Relaxed structures: monolayer ZrNCl on NiTe2

The learned potential PET-MAD placed the sheet on the contact. DFT then relaxed the sheet and the contact's outer planes.

The sheet on a slab of the contact (Cl32N32Ni28Te56Zr32), relaxed in r2SCAN+rVV10:
180
Lattice="-3.6036 12.4834 0 -14.4146 0 0 0 0 31.8377" pbc="T T F"
Te -2.231 0.594 7.027
Te -12.784 1.486 7.027
Te -8.923 2.378 7.027
Te -5.062 3.27 7.027
Te -1.201 4.161 7.027
Te -11.755 5.053 7.027
Te -7.894 5.944 7.027
Te -4.033 6.836 7.027
Te -14.586 7.728 7.027
Te -10.725 8.62 7.027
Te -6.864 9.511 7.027
Te -3.003 10.403 7.027
Te -13.557 11.294 7.027
Te -9.696 12.186 7.027
Ni -8.323 0.297 8.348
Ni -4.462 1.189 8.348
Ni -0.601 2.081 8.348
Ni -11.154 2.972 8.348
Ni -7.293 3.864 8.348
Ni -3.432 4.756 8.348
Ni -13.986 5.647 8.348
Ni -10.124 6.539 8.348
Ni -6.263 7.431 8.348
Ni -2.402 8.322 8.348
Ni -12.956 9.214 8.348
Ni -9.095 10.106 8.348
Ni -5.234 10.997 8.348
Ni -15.787 11.889 8.348
Te 0 0 9.642
Te -10.553 0.892 9.642
Te -6.692 1.783 9.642
Te -2.831 2.675 9.642
Te -13.385 3.567 9.642
Te -9.524 4.458 9.642
Te -5.663 5.35 9.642
Te -1.802 6.242 9.642
Te -12.355 7.133 9.642
Te -8.494 8.025 9.642
Te -4.633 8.917 9.642
Te -15.187 9.808 9.642
Te -11.326 10.7 9.642
Te -7.465 11.592 9.642
Te -1.519 0.404 12.456
Te -12.063 1.306 12.46
Te -8.21 2.192 12.476
Te -4.362 3.083 12.467
Te -14.909 3.986 12.455
Te -11.039 4.876 12.474
Te -7.182 5.76 12.489
Te -3.325 6.659 12.474
Te -13.876 7.555 12.465
Te -10.013 8.433 12.478
Te -6.149 9.32 12.478
Te -16.697 10.222 12.465
Te -12.84 11.111 12.467
Te -8.988 11.99 12.467
Ni -3.726 0.972 13.744
Ni -14.274 1.877 13.734
Ni -2.703 4.549 13.748
Ni -13.253 5.451 13.747
Ni -7.582 0.084 13.76
Ni -10.411 2.77 13.76
Ni -6.558 3.651 13.772
Ni -9.386 6.335 13.775
Ni -5.521 7.222 13.777
Ni -16.076 8.123 13.757
Ni -12.217 9.012 13.759
Ni -8.353 9.892 13.765
Ni -4.484 10.789 13.752
Ni -15.037 11.687 13.751
Te -2.062 2.436 15.043
Te -9.77 0.666 15.081
Te -5.918 1.534 15.078
Te -12.618 3.351 15.053
Te -8.754 4.233 15.092
Te -4.894 5.109 15.088
Te -15.458 6.014 15.067
Te -11.596 6.914 15.083
Te -7.715 7.796 15.097
Te -3.844 8.69 15.086
Te -14.409 9.587 15.085
Te -10.55 10.463 15.089
Te -6.675 11.353 15.064
Te -17.224 12.264 15.055
Cl -12.58 2.685 18.614
Cl -8.978 2.692 18.591
Cl -5.361 2.717 18.596
Cl -1.757 2.709 18.619
Cl -14.359 5.813 18.6
Cl -10.766 5.808 18.591
Cl -7.167 5.82 18.58
Cl -3.552 5.827 18.591
Cl -16.183 8.94 18.584
Cl -12.572 8.942 18.58
Cl -8.976 8.952 18.582
Cl -5.38 8.95 18.586
Cl -14.395 12.057 18.591
Cl -10.78 12.078 18.586
Cl -7.18 12.086 18.605
Cl -3.587 12.065 18.609
Zr -14.38 1.661 20.42
Zr -10.778 1.657 20.409
Zr -7.174 1.664 20.402
Zr -3.569 1.667 20.414
Zr -12.573 4.78 20.41
Zr -8.972 4.781 20.399
Zr -5.368 4.785 20.401
Zr -1.761 4.784 20.412
Zr -14.375 7.902 20.401
Zr -10.773 7.904 20.396
Zr -7.171 7.906 20.395
Zr -3.566 7.903 20.4
Zr -16.183 11.021 20.405
Zr -12.579 11.024 20.398
Zr -8.976 11.03 20.401
Zr -5.373 11.027 20.409
N -7.171 3.744 20.849
N -8.971 6.864 20.844
N -5.369 6.866 20.846
N -14.379 9.981 20.849
N -10.776 9.986 20.846
N -7.176 9.987 20.849
N -12.579 0.615 20.861
N -8.976 0.619 20.851
N -5.374 0.627 20.855
N -1.77 0.623 20.864
N -14.374 3.742 20.865
N -10.772 3.738 20.855
N -3.566 3.748 20.859
N -16.176 6.865 20.852
N -12.571 6.863 20.851
N -3.571 9.982 20.852
N -14.379 1.66 22.581
N -10.776 1.659 22.573
N -7.176 1.664 22.568
N -3.571 1.666 22.576
N -12.572 4.784 22.574
N -8.973 4.785 22.566
N -5.371 4.786 22.568
N -1.764 4.785 22.576
N -14.374 7.902 22.567
N -10.771 7.906 22.563
N -7.171 7.905 22.563
N -3.567 7.901 22.567
N -16.181 11.018 22.571
N -12.578 11.023 22.565
N -8.976 11.027 22.566
N -5.372 11.023 22.572
Zr -12.577 0.617 23.029
Zr -8.974 0.62 23.022
Zr -5.374 0.624 23.024
Zr -1.769 0.621 23.03
Zr -14.376 3.744 23.031
Zr -10.772 3.742 23.025
Zr -7.172 3.745 23.021
Zr -3.569 3.747 23.027
Zr -16.178 6.865 23.023
Zr -12.572 6.865 23.022
Zr -8.971 6.865 23.017
Zr -5.37 6.865 23.019
Zr -14.377 9.981 23.021
Zr -10.775 9.985 23.018
Zr -7.175 9.984 23.02
Zr -3.569 9.981 23.023
Cl -12.573 2.702 24.831
Cl -8.973 2.704 24.826
Cl -5.375 2.706 24.828
Cl -1.768 2.704 24.832
Cl -14.375 5.826 24.829
Cl -10.77 5.827 24.825
Cl -7.173 5.827 24.823
Cl -3.57 5.826 24.827
Cl -16.179 8.94 24.827
Cl -12.573 8.944 24.824
Cl -8.973 8.945 24.823
Cl -5.372 8.941 24.825
Cl -14.377 12.06 24.828
Cl -10.777 12.064 24.825
Cl -7.176 12.063 24.828
Cl -3.568 12.059 24.83
